Relaxed surfaces of Ag2MgSiS4 (I-42m)

Miller indices refer to the conventional cell with roughly a = 5.5 Å, c = 11.6 Å. A slab's termination, or an adsorbate's site, needn't be the most stable one. Unless it was free, the lattice is the bulk crystal's, which may come from another functional.

A (001) slab with H added as an adsorbate (4 Ag, 1 H, 2 Mg, 8 S and 2 Si atoms), relaxed in RPBE with the first 11 atoms held:
17
Lattice="5.5736 0 0 0 5.5736 0 0 0 26.2743" pbc="T T F"
Ag 0 2.787 6.998
S 1.786 1.359 7.605
S 3.788 4.215 7.605
Mg 0 0 8.884
Si 2.787 2.787 8.918
S 4.093 1.606 10.195
S 1.481 3.968 10.195
Ag 2.787 0 11.745
Ag 0 2.787 12.029
S 1.306 1.181 13.579
S 4.267 4.393 13.579
Si 5.518 0.061 14.83
Mg 2.93 2.651 14.936
S 1.431 4.414 16.064
S 4.467 1.226 16.294
H 0.471 3.664 16.705
Ag 3.753 4.388 17.508

A (001) slab with H added as an adsorbate (4 Ag, 1 H, 2 Mg, 8 S and 2 Si atoms, net moment 0.1 μB), relaxed in RPBE with the first 11 atoms held:
17
Lattice="5.5736 0 0 0 5.5736 0 0 0 26.2743" pbc="T T F"
Ag 0 2.787 6.998
S 1.786 1.359 7.605
S 3.788 4.215 7.605
Mg 0 0 8.884
Si 2.787 2.787 8.918
S 4.093 1.606 10.195
S 1.481 3.968 10.195
Ag 2.787 0 11.745
Ag 0 2.787 12.029
S 1.306 1.181 13.579
S 4.267 4.393 13.579
Si 5.524 0.064 14.837
Mg 2.868 2.686 14.918
S 1.2 4.236 16.135
H 0.206 3.293 16.226
S 4.449 1.268 16.273
Ag 1.946 1.392 17.456

A (001) slab with H added as an adsorbate (4 Ag, 1 H, 2 Mg, 8 S and 2 Si atoms, net moment 1 μB), relaxed in RPBE with the first 11 atoms held:
17
Lattice="5.5736 0 0 0 5.5736 0 0 0 26.2743" pbc="T T F"
Ag 0 2.787 6.998
S 1.786 1.359 7.605
S 3.788 4.215 7.605
Mg 0 0 8.884
Si 2.787 2.787 8.918
S 4.093 1.606 10.195
S 1.481 3.968 10.195
Ag 2.787 0 11.745
Ag 0 2.787 12.029
S 1.306 1.181 13.579
S 4.267 4.393 13.579
Si 5.565 0.014 14.852
Mg 2.777 2.791 14.877
S 4.411 1.317 16.139
S 1.079 4.215 16.141
Ag 2.972 5.361 17.442
H 2.387 4.487 18.712

A (001) slab (4 Ag, 2 Mg, 8 S and 2 Si atoms), relaxed in RPBE with the first 11 atoms held:
16
Lattice="5.5736 0 0 0 5.5736 0 0 0 26.2743" pbc="T T F"
Ag 0 2.787 6.998
S 1.786 1.359 7.605
S 3.788 4.215 7.605
Mg 0 0 8.884
Si 2.787 2.787 8.918
S 4.093 1.606 10.195
S 1.481 3.968 10.195
Ag 2.787 0 11.745
Ag 0 2.787 12.029
S 1.306 1.181 13.579
S 4.267 4.393 13.579
Si 0 0 14.856
Mg 2.787 2.787 14.888
S 4.573 1.428 16.168
S 1 4.145 16.168
Ag 2.785 0.001 16.768
